Relaxed surfaces of HfFeCo2 (P4/mmm)

Miller indices refer to the conventional cell with roughly a = 3.0 Å, c = 6.1 Å. A slab's termination, or an adsorbate's site, needn't be the most stable one. Unless it was free, the lattice is the bulk crystal's, which may come from another functional.

A (110) slab (10 Co, 5 Fe and 5 Hf atoms, net moment 26.8 μB), relaxed in r2SCAN:
20
Lattice="4.2794 0 0 0 5.995 0 0 0 23.5588" pbc="T T F"
Hf 0 0 7.321
Co 2.14 1.681 7.675
Fe 0 2.998 7.661
Co 2.14 4.314 7.675
Hf 2.14 0 9.586
Co 0 1.615 9.65
Fe 2.14 2.998 9.673
Co 0 4.38 9.65
Hf 0 0 11.779
Co 2.14 1.644 11.779
Fe 0 2.998 11.779
Co 2.14 4.351 11.779
Co 0 1.615 13.908
Fe 2.14 2.998 13.886
Co 0 4.38 13.908
Hf 2.14 0 13.973
Co 2.14 1.681 15.884
Fe 0 2.998 15.898
Co 2.14 4.314 15.884
Hf 0 0 16.237

A (102) slab (10 Co, 5 Fe and 5 Hf atoms, net moment 27 μB), relaxed in r2SCAN:
20
Lattice="3.026 0 0 0 8.5186 0 0 0 23.7445" pbc="T T F"
Hf 0 4.31 7.504
Co 1.513 1.962 7.626
Fe 0 8.368 7.756
Co 1.513 6.421 7.921
Hf 0 2.097 9.685
Co 1.513 8.352 9.704
Co 1.513 4.31 9.813
Fe 0 6.305 9.789
Co 1.513 6.187 11.799
Co 1.513 2.17 11.946
Fe 0 4.179 11.872
Hf 0 8.438 11.872
Co 1.513 4.048 13.931
Co 1.513 0.006 14.041
Fe 0 2.053 13.955
Hf 0 6.261 14.06
Co 1.513 1.936 15.824
Fe 0 8.508 15.988
Co 1.513 6.395 16.119
Hf 0 4.048 16.24

A (101) slab (16 Co, 8 Fe and 8 Hf atoms, net moment 44.2 μB), relaxed in r2SCAN:
32
Lattice="3.026 0 0 0 13.4309 0 0 0 25.8055" pbc="T T F"
Fe 0 2.432 7.804
Co 1.513 0.763 8.517
Co 1.513 7.565 8.506
Hf 0 5.464 8.723
Hf 0 12.061 8.729
Co 1.513 3.261 9.486
Co 1.513 9.911 9.571
Fe 0 1.292 10.314
Fe 0 8.026 10.26
Co 1.513 6.117 10.924
Co 1.513 12.832 10.921
Hf 0 4.01 11.532
Hf 0 10.684 11.504
Co 1.513 1.844 12.197
Co 1.513 8.528 12.216
Fe 0 6.673 12.901
Fe 0 13.371 12.904
Co 1.513 4.769 13.608
Co 1.513 11.516 13.589
Hf 0 2.603 14.274
Hf 0 9.361 14.301
Co 1.513 0.496 14.882
Co 1.513 7.212 14.885
Fe 0 5.321 15.492
Fe 0 12.019 15.545
Co 1.513 10.133 16.234
Co 1.513 3.352 16.319
Hf 0 1.149 17.082
Hf 0 7.983 17.076
Co 1.513 5.85 17.288
Co 1.513 12.479 17.299
Fe 0 4.181 18.001

A (111) slab (24 Co, 12 Fe and 12 Hf atoms, net moment 67.6 μB), relaxed in r2SCAN:
48
Lattice="4.2794 0 0 0 12.7309 0 0 0 27.0911" pbc="T T F"
Fe 0 2.8 7.812
Co 2.14 4.036 8.167
Co 0 10.351 8.173
Hf 0 5.689 8.352
Hf 2.14 12.187 8.424
Co 0 0.827 9.197
Co 2.14 7.206 9.212
Fe 2.14 2.082 9.485
Fe 0 8.436 9.668
Co 2.14 9.75 9.918
Co 0 3.417 10.03
Hf 2.14 4.955 10.487
Hf 0 11.29 10.461
Co 2.14 0.101 11.024
Co 0 6.459 11.066
Fe 2.14 7.753 11.536
Fe 0 1.392 11.563
Co 2.14 2.649 11.991
Co 0 9.013 12.028
Hf 2.14 10.57 12.508
Hf 0 4.222 12.557
Co 2.14 5.775 13.095
Co 0 12.117 13.081
Fe 2.14 0.659 13.518
Fe 0 7.037 13.573
Co 0 1.921 13.996
Co 2.14 8.31 14.01
Hf 2.14 3.474 14.535
Hf 0 9.857 14.583
Co 0 5.048 15.1
Co 2.14 11.414 15.063
Fe 2.14 6.304 15.528
Fe 0 12.674 15.555
Co 2.14 1.237 16.025
Co 0 7.596 16.067
Hf 0 2.741 16.604
Hf 2.14 9.137 16.63
Co 2.14 4.279 17.061
Co 0 10.677 17.173
Fe 2.14 11.991 17.423
Fe 0 5.614 17.606
Co 0 0.49 17.879
Co 2.14 6.869 17.894
Hf 2.14 2.007 18.739
Hf 0 8.24 18.667
Co 0 3.661 18.924
Co 2.14 10.076 18.918
Fe 2.14 4.897 19.279
